Relaxed structures from a DFT study of an O vacancy near the interface of amorphous Al2O3 on amorphous In3GaZn2O8

They can include metastable forms and reference structures, such as a clean host or a free molecule. Learned potentials proposed many of the starting structures, and made any amorphous part.

A periodic cell (Al52Ga10In30O157Zn20, charge +1, net moment 1 μB), relaxed in r2SCAN:
269
Lattice="11 0 0 0 11 0 0 0 26.1985" pbc="T T T"
O 7.535 9.472 0.239
O 0.341 10.058 0.195
In 8.219 3.533 0.427
In 2.556 3.756 0.641
O 5.515 7.146 0.589
Zn 6.969 0.247 0.84
Zn 3.595 0.356 0.797
O 9.22 5.207 0.981
Ga 5.718 5.267 1.047
In 3.455 7.46 1.106
O 1.308 7.724 1.147
In 9.391 9.105 1.087
O 5.975 3.197 1.153
O 3.844 5.225 1.418
In 0.098 6.013 1.43
Zn 0.047 2.445 1.615
O 9.181 2.263 1.723
O 3.267 9.673 1.728
O 3.281 2.06 1.909
Zn 1.333 9.72 1.956
O 1.024 4.017 2.261
O 5.84 0.136 2.424
O 9.448 7.5 2.415
O 0.857 0.815 2.542
O 8.841 10.549 2.545
O 6.529 5.646 2.734
Zn 8.458 5.75 2.699
In 5.323 2.136 2.803
O 3.937 7.274 3.167
Zn 4.12 5.209 3.421
Ga 10.316 0.125 3.484
Ga 2.323 1.564 3.468
Zn 8.868 2.764 3.547
O 0.576 6.541 3.631
O 0.231 9.467 3.619
In 4.281 9.478 3.569
O 7.164 1.989 3.946
O 9.444 4.544 4.01
Ga 10.194 7.76 4.13
O 6.168 8.937 4.144
In 7.254 10.723 4.145
O 4.701 3.544 4.203
O 3.529 0.393 4.265
In 0.645 4.468 4.328
Zn 2.321 7.152 4.312
O 10.06 1.532 4.597
In 6.415 6.919 4.552
O 2.656 5.318 4.831
O 1.765 2.61 4.885
O 8.54 7.166 5.026
O 2.974 8.745 5.234
Zn 1.196 9.515 5.349
In 6.308 2.906 5.626
O 8.823 10.198 5.576
O 6.834 5.027 5.654
O 10.852 8.146 5.908
Zn 4.261 0.536 6.05
O 6.284 0.492 5.96
In 8.949 5.056 6.05
In 3.146 3.913 6.185
O 0.105 4.862 6.335
O 5.239 7.061 6.319
In 9.164 1.088 6.452
Zn 1.187 1.606 6.506
O 4.507 2.405 6.618
O 8.153 2.999 6.728
O 1.275 10.684 6.83
In 8.859 8.461 6.858
Zn 0.39 6.613 7.06
In 3.901 8.327 7.162
Zn 5.878 5.54 7.287
O 10.649 1.88 7.587
O 9.371 6.493 7.652
O 4.251 10.387 7.684
O 2.132 2.851 7.753
O 1.807 7.815 7.88
In 6.403 10.814 7.983
O 4.186 4.771 8.053
O 7.203 8.841 8.112
Ga 0.968 9.535 8.2
O 8.326 0.625 8.347
In 4.005 2.62 8.71
In 7.764 2.818 8.825
O 10.212 9.241 8.8
O 5.917 1.753 8.881
O 6.873 4.868 8.875
In 0.385 3.072 9.068
Zn 8.656 5.667 9.24
O 4.359 8.12 9.346
O 9.461 3.905 9.718
Zn 2.34 7.472 9.772
O 1.811 9.802 9.838
In 3.908 10.205 9.907
In 4.945 5.298 9.983
In 9.321 0.103 10.072
In 6.623 8.327 10.067
O 3.229 1.258 10.294
Ga 10.221 8.099 10.33
O 5.994 10.384 10.265
O 1.873 3.715 10.399
O 8.569 7.253 10.426
O 10.819 1.474 10.475
O 0.589 6.929 10.585
Zn 1.412 0.497 10.743
O 4.787 3.361 10.689
O 7.947 1.674 10.826
Zn 5.986 1.554 10.893
O 3.25 6.26 11.032
O 6.083 6.543 11.18
Ga 3.204 2.808 11.497
O 9.9 9.578 11.499
In 9.216 2.951 11.777
In 1.469 5.282 11.77
Zn 7.93 6.41 12.112
O 3.688 9.588 12.092
In 4.458 7.582 12.191
O 10.999 3.702 12.484
O 6.25 8.685 12.545
O 1.849 0.844 12.662
O 5.218 1.341 12.703
O 8.155 4.59 12.669
Zn 5.512 10.449 12.79
O 2.846 3.922 12.904
O 9.931 1.406 13.324
Ga 9.859 9.086 13.274
Ga 0.663 2.008 13.382
O 8.682 7.651 13.482
In 2.287 10.001 13.531
O 0.576 5.923 13.655
O 0.64 8.696 13.81
Zn 3.992 4.976 14.02
O 3.675 6.969 13.95
Al 10.834 4.425 14.121
Ga 5.794 2.206 14.204
O 5.691 4.054 14.158
Al 7.555 4.272 14.307
O 7.619 2.476 14.533
In 7.012 8.428 14.508
O 6.314 10.395 14.653
O 0.853 3.17 14.776
Al 0.717 7.201 14.81
O 9.419 9.987 14.852
O 9.412 4.57 15.132
In 9.092 1.117 15.214
O 7.259 5.727 15.4
O 2.888 9.254 15.427
O 1.66 0.858 15.713
Al 3.607 7.475 15.74
O 10.228 7.279 15.817
O 5.215 1.57 15.918
O 5.555 7.63 15.931
O 1.893 6.711 15.988
O 4.026 5.634 16.06
Al 8.914 6.075 16.056
Al 6.132 0.06 16.243
Al 9.725 8.949 16.263
Al 1.202 2.484 16.41
O 2.915 3.328 16.441
Al 5.739 5.774 16.429
Al 1.872 10.328 16.395
O 8.077 8.318 16.584
O 10.351 2.035 16.668
Al 2.354 5.052 16.66
O 7.803 0.356 16.784
Al 4.501 2.814 17.01
O 0.281 9.645 16.97
O 0.604 4.278 17.084
Al 9.81 3.601 17.335
O 5.745 4.089 17.256
O 5.488 9.823 17.335
Al 6.513 8.241 17.454
O 8.872 5.169 17.603
O 8.084 2.852 17.841
O 3.657 7.856 17.753
O 6.551 6.387 17.975
O 2.704 10.511 17.998
Al 7.262 4.385 18.136
Al 7.912 1.193 18.333
Al 4.091 9.443 18.316
O 2.475 5.324 18.41
O 4.183 1.949 18.526
O 1.404 2.314 18.488
Al 0.634 9.58 18.723
Al 2.639 6.981 18.902
Al 2.588 1.091 18.977
Al 1.024 4.38 18.989
O 6.473 0.583 19.177
O 10.279 3.465 19.163
O 1.272 8.037 19.174
O 6.775 8.542 19.216
O 9.341 0.829 19.339
O 10.029 9.079 19.323
Al 10.89 1.781 19.449
O 10.996 5.773 19.453
O 0.843 0.121 19.572
Al 7.154 6.804 19.681
O 7.47 4.703 19.877
Al 9.391 5.022 19.929
Al 5.109 1.52 20.031
O 8.856 6.794 20.044
Al 10.573 7.425 19.952
O 4.462 9.384 20.096
Al 6.337 9.975 20.297
Al 9.403 10.357 20.331
O 3.397 6.784 20.483
O 3.327 0.884 20.562
O 1.829 4.227 20.78
O 5.887 6.372 20.854
O 5.921 2.805 20.999
O 7.907 10.214 21.112
O 0.479 1.883 21.173
Al 6.109 4.617 21.319
Al 4.777 7.729 21.285
O 5.543 0.332 21.401
Al 0.933 0.179 21.535
Al 2.9 5.454 21.534
O 9.793 4.629 21.61
O 0.062 7.45 21.649
O 2.031 9.794 21.564
Al 3.769 10.411 21.57
O 10.37 10.424 21.771
O 6.106 8.772 21.921
Al 1.347 3.087 22.053
O 4.322 4.565 22.143
Al 6.493 1.638 22.361
Al 1.643 8.146 22.389
Al 0.049 5.75 22.51
O 3.594 8.283 22.562
O 8.156 2.268 22.707
O 1.845 6.272 22.695
Al 7.461 9.558 22.69
O 7.146 4.847 22.822
O 2.74 2.451 23
Al 8.78 4.088 22.968
O 0.593 4.037 23.29
O 3.943 10.911 23.338
O 1.015 0.468 23.417
Al 4.12 3.435 23.507
O 8.899 8.877 23.48
Al 10.36 9.961 23.459
O 6.943 0.064 23.572
O 5.555 2.404 23.692
O 9.768 5.869 23.763
Al 2.641 0.913 23.9
O 0.695 8.808 23.857
O 4.945 6.403 24.017
Al 6.496 5.746 24.229
Al 4.099 7.878 24.203
Al 8.579 1.563 24.303
Al 9.184 7.353 24.435
Al 5.363 10.785 24.402
O 9.815 0.314 24.57
O 9.319 3.356 24.596
O 7.489 7.096 24.845
O 5.346 9.066 24.803
Al 0.052 3.846 24.948
O 3.975 3.4 25.29
O 2.764 8.015 25.322
Al 0.517 0.599 25.367
O 2.328 0.634 25.568
Al 5.658 2.592 25.594
O 6.545 4.588 25.561
Al 0.975 8.398 25.625
O 7.446 1.784 25.66
O 0.418 2.327 25.845
O 10.214 7.772 25.79
Al 6.508 8.206 25.841
O 5.159 0.773 25.851
O 0.997 4.954 25.94

A periodic cell (Al52Ga10In30O157Zn20, charge +2), relaxed in HSE06:
269
Lattice="11 0 0 0 11 0 0 0 26.1985" pbc="T T T"
O 0.355 10.063 0.204
O 7.538 9.467 0.258
In 8.25 3.531 0.431
O 5.517 7.166 0.602
In 2.594 3.748 0.666
Zn 6.955 0.238 0.825
Zn 3.612 0.349 0.795
O 9.255 5.185 1.016
Ga 5.741 5.292 1.059
In 3.459 7.458 1.099
O 1.314 7.703 1.134
In 9.388 9.095 1.09
O 6.012 3.201 1.159
O 3.873 5.215 1.434
In 0.124 5.992 1.429
Zn 0.072 2.418 1.609
O 9.202 2.265 1.73
O 3.279 9.666 1.743
O 3.31 2.043 1.94
Zn 1.343 9.72 1.951
O 1.056 3.986 2.28
O 5.864 0.138 2.441
O 9.478 7.493 2.407
O 0.877 0.806 2.576
O 8.867 10.514 2.577
Zn 8.483 5.739 2.72
In 5.369 2.134 2.79
O 6.545 5.671 2.751
O 3.93 7.258 3.155
Zn 4.122 5.163 3.43
Ga 10.339 0.101 3.497
Ga 2.354 1.539 3.493
Zn 8.89 2.718 3.559
O 0.589 6.505 3.623
O 0.259 9.449 3.63
In 4.273 9.441 3.575
O 7.178 1.957 3.972
O 9.455 4.506 4.024
Ga 10.221 7.74 4.109
O 4.733 3.5 4.209
O 6.149 8.932 4.182
In 7.258 10.702 4.155
O 3.515 0.333 4.3
In 0.656 4.441 4.325
Zn 2.337 7.098 4.303
O 10.068 1.486 4.629
In 6.427 6.908 4.564
O 1.781 2.577 4.916
O 2.674 5.264 4.856
O 8.544 7.141 4.996
O 2.97 8.694 5.237
Zn 1.205 9.484 5.367
In 6.319 2.883 5.628
O 8.806 10.186 5.597
O 6.86 4.994 5.667
O 10.837 8.119 5.893
O 6.312 0.474 6
In 8.962 5.016 6.045
Zn 4.305 0.498 6.053
In 3.126 3.858 6.216
O 0.106 4.849 6.309
O 5.215 6.989 6.292
In 9.161 1.059 6.475
Zn 1.176 1.573 6.537
O 4.523 2.377 6.634
O 8.142 2.954 6.747
In 8.858 8.415 6.801
O 1.281 10.647 6.85
Zn 0.377 6.589 7.058
In 3.888 8.271 7.127
Zn 5.876 5.486 7.286
O 10.642 1.842 7.616
O 9.353 6.457 7.638
O 4.287 10.326 7.688
O 2.142 2.805 7.811
O 1.789 7.782 7.861
O 7.197 8.771 8.008
In 6.43 10.762 8.004
O 4.181 4.701 8.058
Ga 0.966 9.495 8.209
O 8.322 0.601 8.38
In 4.029 2.535 8.709
In 7.794 2.787 8.841
O 10.197 9.257 8.796
O 6.849 4.815 8.887
O 5.934 1.709 8.973
In 0.401 2.953 9.148
Zn 8.665 5.589 9.234
O 4.338 7.979 9.229
O 9.481 3.832 9.668
Zn 2.362 7.53 9.799
O 1.851 9.693 9.828
In 6.558 8.163 9.887
In 3.94 10.142 9.882
In 4.85 5.25 9.971
In 9.35 0.109 10.076
O 6.043 10.181 10.197
O 3.155 1.163 10.275
Ga 10.119 8.114 10.296
O 8.514 7.199 10.404
O 10.909 1.36 10.504
O 1.824 3.751 10.495
O 0.541 7.015 10.52
O 4.675 3.337 10.722
O 8.027 1.661 10.882
Zn 1.392 0.251 10.977
Zn 6.045 1.685 10.957
O 3.178 6.202 11.12
O 6.009 6.508 11.097
Ga 3.085 2.683 11.409
O 9.828 9.555 11.496
In 1.254 5.426 11.676
In 9.274 2.907 11.9
O 3.814 9.418 11.911
Zn 7.898 6.391 12.147
O 10.754 4.17 12.332
In 4.503 7.406 12.293
O 7.898 4.513 12.566
O 5.383 1.162 12.658
O 6.253 8.485 12.696
Zn 5.588 10.281 12.664
O 1.671 0.215 12.872
O 2.736 2.81 13.161
Ga 9.893 9.033 13.275
O 10.286 1.705 13.497
O 8.703 7.617 13.509
In 2.474 9.445 13.509
Ga 1.192 1.714 13.848
O 0.876 5.811 13.793
O 0.596 8.543 13.825
O 3.388 7.534 13.966
Al 10.875 4.377 14.056
Ga 5.907 1.956 14.203
O 5.577 3.8 14.205
Al 7.451 4.205 14.238
O 7.694 2.412 14.44
Zn 3.668 3.917 14.461
In 7.064 8.478 14.577
O 6.373 10.457 14.649
O 9.462 10.022 14.81
O 0.946 3.299 14.858
O 9.389 4.6 14.949
Al 0.727 7.132 14.886
In 9.205 1.162 15.2
O 7.196 5.673 15.333
O 2.904 9.387 15.577
O 1.604 1.02 15.689
O 10.187 7.273 15.826
Al 3.572 7.585 15.789
O 3.975 5.686 15.879
Al 8.904 6.011 15.914
O 5.543 7.644 15.937
O 5.269 1.541 15.973
O 1.871 6.834 16.157
Al 9.727 8.974 16.236
Al 6.217 0.049 16.276
O 3.014 3.398 16.388
Al 5.689 5.805 16.363
Al 1.835 10.464 16.38
Al 1.155 2.629 16.517
O 8.043 8.443 16.566
O 10.351 2.127 16.714
Al 2.363 5.161 16.691
O 7.879 0.427 16.784
Al 4.583 2.81 17.046
O 0.258 9.743 16.959
O 5.727 4.152 17.243
O 0.65 4.347 17.155
O 5.517 9.841 17.345
Al 9.78 3.634 17.435
O 8.871 5.191 17.5
Al 6.5 8.245 17.465
O 3.708 7.893 17.789
O 8.066 2.919 17.899
O 6.572 6.398 17.945
O 2.703 10.61 17.982
Al 7.257 4.488 18.109
Al 7.934 1.244 18.344
Al 4.085 9.513 18.291
O 2.528 5.367 18.44
O 1.425 2.342 18.468
O 4.193 2.008 18.557
Al 0.634 9.631 18.711
Al 2.653 7.041 18.914
Al 2.603 1.135 19.009
Al 1.047 4.463 19.034
O 6.486 0.623 19.165
O 10.305 3.517 19.206
O 1.282 8.094 19.164
O 6.763 8.544 19.222
O 10.043 9.128 19.33
O 9.363 0.886 19.355
Al 10.913 1.822 19.472
O 10.999 5.827 19.474
O 0.857 0.162 19.584
Al 7.164 6.82 19.685
O 7.492 4.782 19.862
Al 5.138 1.563 20.045
Al 9.401 5.081 19.984
Al 10.584 7.482 19.964
O 8.87 6.844 20.053
O 4.463 9.451 20.08
Al 6.342 10.004 20.28
Al 9.423 10.407 20.335
O 3.396 6.832 20.499
O 3.35 0.939 20.581
O 1.844 4.275 20.797
O 5.89 6.404 20.863
O 5.949 2.853 21.009
O 7.919 10.236 21.089
O 0.525 1.921 21.178
Al 6.117 4.66 21.343
Al 4.783 7.774 21.274
O 5.573 0.381 21.399
Al 0.952 0.212 21.556
O 9.809 4.664 21.639
Al 2.918 5.503 21.556
O 2.057 9.835 21.579
Al 3.792 10.46 21.565
O 0.084 7.488 21.657
O 10.381 10.468 21.78
O 6.099 8.825 21.906
Al 1.375 3.126 22.07
O 4.334 4.602 22.166
Al 6.516 1.682 22.37
Al 1.663 8.182 22.396
Al 0.065 5.786 22.53
O 3.606 8.299 22.571
O 8.175 2.308 22.726
O 1.852 6.307 22.714
Al 7.465 9.594 22.667
O 7.159 4.88 22.842
O 2.761 2.495 23.024
Al 8.802 4.135 23.004
O 0.609 4.068 23.304
O 3.969 10.95 23.331
O 1.042 0.514 23.421
Al 4.144 3.468 23.53
O 8.89 8.893 23.461
Al 10.351 9.964 23.454
O 6.962 0.09 23.566
O 5.575 2.435 23.706
O 9.767 5.898 23.767
Al 2.668 0.945 23.903
O 0.703 8.843 23.861
O 4.953 6.421 24.059
Al 4.106 7.898 24.209
Al 8.604 1.582 24.304
Al 6.504 5.767 24.253
Al 9.181 7.381 24.429
Al 5.384 10.806 24.39
O 9.832 0.321 24.561
O 9.349 3.375 24.616
O 5.354 9.09 24.803
O 7.495 7.119 24.855
Al 0.09 3.826 24.959
Al 0.544 0.589 25.346
O 4.003 3.404 25.314
O 2.772 8.034 25.331
O 2.354 0.628 25.563
Al 5.686 2.601 25.602
O 6.574 4.62 25.594
Al 0.979 8.415 25.626
O 7.469 1.802 25.659
O 0.438 2.306 25.846
O 10.212 7.807 25.777
Al 6.504 8.219 25.84
O 5.188 0.778 25.855
O 1.029 4.918 25.97

A periodic cell (Al52Ga10In30O157Zn20, charge +2), relaxed in HSE06:
269
Lattice="11 0 0 0 11 0 0 0 26.1985" pbc="T T T"
O 0.339 10.062 0.198
O 7.531 9.47 0.254
In 8.239 3.534 0.424
O 5.506 7.172 0.584
In 2.587 3.762 0.662
Zn 6.941 0.243 0.812
Zn 3.599 0.359 0.789
O 9.249 5.187 1.002
Ga 5.737 5.301 1.047
In 3.453 7.471 1.093
O 1.308 7.708 1.125
In 9.381 9.094 1.086
O 6.006 3.212 1.151
O 3.869 5.228 1.424
In 0.119 5.995 1.423
Zn 0.069 2.422 1.606
O 9.197 2.271 1.721
O 3.275 9.676 1.74
O 3.31 2.053 1.931
Zn 1.339 9.721 1.944
O 1.05 3.996 2.268
O 5.865 0.151 2.434
O 9.489 7.492 2.402
O 0.879 0.807 2.566
O 8.876 10.512 2.576
O 6.549 5.687 2.735
Zn 8.488 5.739 2.712
In 5.369 2.144 2.785
O 3.929 7.278 3.147
Zn 4.132 5.188 3.418
Ga 10.346 0.099 3.5
Ga 2.357 1.54 3.48
Zn 8.902 2.728 3.552
O 0.603 6.515 3.619
O 0.272 9.452 3.634
In 4.279 9.454 3.571
O 7.186 1.97 3.958
O 9.469 4.517 4.019
Ga 10.236 7.747 4.106
O 6.165 8.944 4.147
In 7.273 10.713 4.147
O 4.746 3.525 4.195
O 3.526 0.347 4.298
In 0.672 4.453 4.322
Zn 2.348 7.113 4.31
In 6.45 6.931 4.549
O 10.076 1.495 4.617
O 2.688 5.278 4.844
O 1.793 2.589 4.893
O 8.563 7.162 4.994
O 2.988 8.705 5.25
Zn 1.218 9.487 5.379
In 6.348 2.916 5.606
O 6.886 5.02 5.643
O 8.835 10.195 5.591
O 10.859 8.121 5.895
Zn 4.337 0.52 6.047
O 6.34 0.466 5.988
In 8.986 5.033 6.043
In 3.162 3.862 6.187
O 0.128 4.867 6.308
O 5.255 7.04 6.286
In 9.18 1.071 6.47
Zn 1.205 1.576 6.517
O 4.574 2.398 6.615
O 8.158 2.971 6.736
In 8.884 8.428 6.802
O 1.271 10.656 6.857
Zn 0.404 6.605 7.066
In 3.917 8.299 7.143
Zn 5.9 5.518 7.257
O 10.664 1.895 7.576
O 9.379 6.472 7.634
O 4.305 10.362 7.692
O 2.193 2.782 7.765
O 1.807 7.808 7.896
O 4.208 4.737 8.02
O 7.243 8.802 8.028
In 6.46 10.784 7.998
Ga 0.996 9.528 8.243
O 8.365 0.612 8.382
In 4.065 2.578 8.691
In 7.797 2.798 8.828
O 6.879 4.854 8.857
O 10.245 9.261 8.856
O 5.956 1.711 8.951
In 0.415 2.991 9.105
Zn 8.687 5.619 9.232
O 4.387 8.029 9.238
O 9.474 3.843 9.662
Zn 2.37 7.52 9.816
O 1.889 9.779 9.847
In 4.911 5.321 9.93
In 6.622 8.219 9.918
In 3.971 10.18 9.89
In 9.378 0.107 10.096
O 6.066 10.232 10.208
O 1.851 3.818 10.341
O 3.212 1.262 10.361
O 8.579 7.218 10.416
Ga 10.207 8.106 10.36
O 10.919 1.399 10.498
O 4.773 3.392 10.639
O 0.621 7.016 10.663
O 8.025 1.66 10.875
Zn 1.466 0.384 10.967
Zn 6.044 1.685 10.953
O 3.267 6.258 11.073
O 6.082 6.549 11.102
Ga 3.145 2.891 11.371
O 9.862 9.566 11.534
In 9.287 2.936 11.828
In 1.435 5.335 11.794
O 3.826 9.477 11.937
Zn 7.946 6.394 12.136
O 10.817 4.086 12.346
In 4.546 7.463 12.262
O 7.963 4.523 12.578
O 5.332 1.249 12.685
O 6.272 8.562 12.693
Zn 5.574 10.355 12.73
O 1.801 0.346 12.889
O 2.796 3.853 12.853
Ga 9.881 9.042 13.305
O 10.086 1.471 13.462
O 8.71 7.613 13.527
In 2.474 9.455 13.499
O 0.822 5.812 13.863
O 3.412 7.52 13.944
O 0.6 8.59 13.886
Ga 0.858 1.459 13.954
Al 10.893 4.347 14.059
Ga 5.86 2.059 14.221
O 5.648 3.904 14.213
Al 7.51 4.229 14.252
Zn 3.811 4.407 14.305
O 7.653 2.44 14.501
In 7.075 8.487 14.584
O 0.921 3.123 14.732
O 6.357 10.461 14.667
Al 0.707 7.148 14.923
O 9.427 9.988 14.859
O 9.408 4.566 14.982
In 9.065 1.116 15.247
O 7.23 5.7 15.347
O 2.911 9.377 15.567
O 1.514 0.932 15.721
Al 3.58 7.597 15.778
O 3.989 5.69 15.863
Al 8.922 5.992 15.941
O 10.18 7.264 15.871
O 5.537 7.647 15.934
O 5.211 1.562 15.957
O 1.889 6.836 16.157
Al 6.142 0.063 16.279
Al 9.705 8.951 16.283
O 2.95 3.406 16.377
Al 5.714 5.813 16.366
Al 1.814 10.394 16.409
Al 1.15 2.614 16.473
O 8.023 8.442 16.596
O 10.319 2.109 16.674
Al 2.341 5.143 16.675
O 7.801 0.408 16.819
Al 4.515 2.835 17.023
O 0.246 9.691 16.988
O 0.616 4.33 17.08
O 5.699 4.155 17.236
O 5.474 9.84 17.35
Al 9.751 3.608 17.404
O 8.851 5.17 17.52
Al 6.477 8.254 17.472
O 3.699 7.878 17.792
O 8.036 2.899 17.893
O 6.554 6.397 17.95
O 2.678 10.585 17.997
Al 7.229 4.465 18.114
Al 4.062 9.495 18.313
Al 7.888 1.235 18.369
O 2.496 5.35 18.422
O 4.161 2.01 18.542
O 1.395 2.345 18.458
Al 0.622 9.617 18.739
Al 2.637 7.02 18.908
Al 2.575 1.135 18.999
Al 1.023 4.435 19.009
O 6.443 0.613 19.18
O 10.284 3.503 19.177
O 1.27 8.076 19.174
O 6.736 8.544 19.23
O 10.027 9.116 19.341
O 9.333 0.875 19.354
O 10.981 5.81 19.446
Al 10.886 1.812 19.465
O 0.832 0.163 19.58
Al 7.144 6.817 19.683
O 7.468 4.766 19.862
Al 5.098 1.558 20.046
Al 9.381 5.066 19.959
O 8.852 6.83 20.036
Al 10.566 7.461 19.957
O 4.439 9.437 20.093
Al 6.313 9.999 20.295
Al 9.398 10.397 20.338
O 3.385 6.815 20.49
O 3.324 0.929 20.572
O 1.824 4.267 20.785
O 5.876 6.398 20.861
O 5.923 2.845 21.002
O 7.894 10.236 21.094
O 0.497 1.92 21.172
Al 6.098 4.652 21.338
Al 4.766 7.763 21.277
O 5.54 0.375 21.407
Al 2.898 5.491 21.549
Al 0.927 0.213 21.557
O 9.793 4.657 21.619
O 0.062 7.474 21.649
O 2.026 9.831 21.569
Al 3.763 10.449 21.57
O 10.358 10.468 21.78
O 6.083 8.816 21.91
Al 1.354 3.123 22.062
O 4.314 4.594 22.161
Al 6.496 1.677 22.364
Al 1.64 8.176 22.389
Al 0.047 5.778 22.519
O 3.583 8.307 22.56
O 8.156 2.305 22.715
O 1.835 6.303 22.703
Al 7.446 9.59 22.673
O 7.143 4.876 22.832
O 2.74 2.491 23.017
Al 8.786 4.133 22.99
O 0.589 4.066 23.295
O 3.941 10.945 23.333
O 1.021 0.511 23.418
Al 4.125 3.462 23.523
O 8.876 8.892 23.459
Al 10.334 9.966 23.455
O 6.945 0.091 23.563
O 5.556 2.43 23.699
O 9.747 5.892 23.752
Al 2.644 0.946 23.903
O 0.685 8.839 23.852
O 4.944 6.435 24.03
Al 6.49 5.771 24.239
Al 4.094 7.908 24.199
Al 8.588 1.585 24.296
Al 9.171 7.377 24.423
Al 5.364 10.815 24.384
O 9.813 0.322 24.56
O 9.333 3.374 24.603
O 7.483 7.12 24.846
O 5.345 9.097 24.794
Al 0.073 3.829 24.953
Al 0.522 0.591 25.348
O 3.988 3.409 25.306
O 2.762 8.041 25.321
O 2.332 0.633 25.564
Al 5.674 2.609 25.595
O 6.557 4.623 25.578
Al 0.967 8.415 25.619
O 7.455 1.806 25.651
O 5.172 0.785 25.849
O 0.417 2.309 25.84
O 10.202 7.802 25.77
Al 6.496 8.225 25.83
O 1.018 4.922 25.957
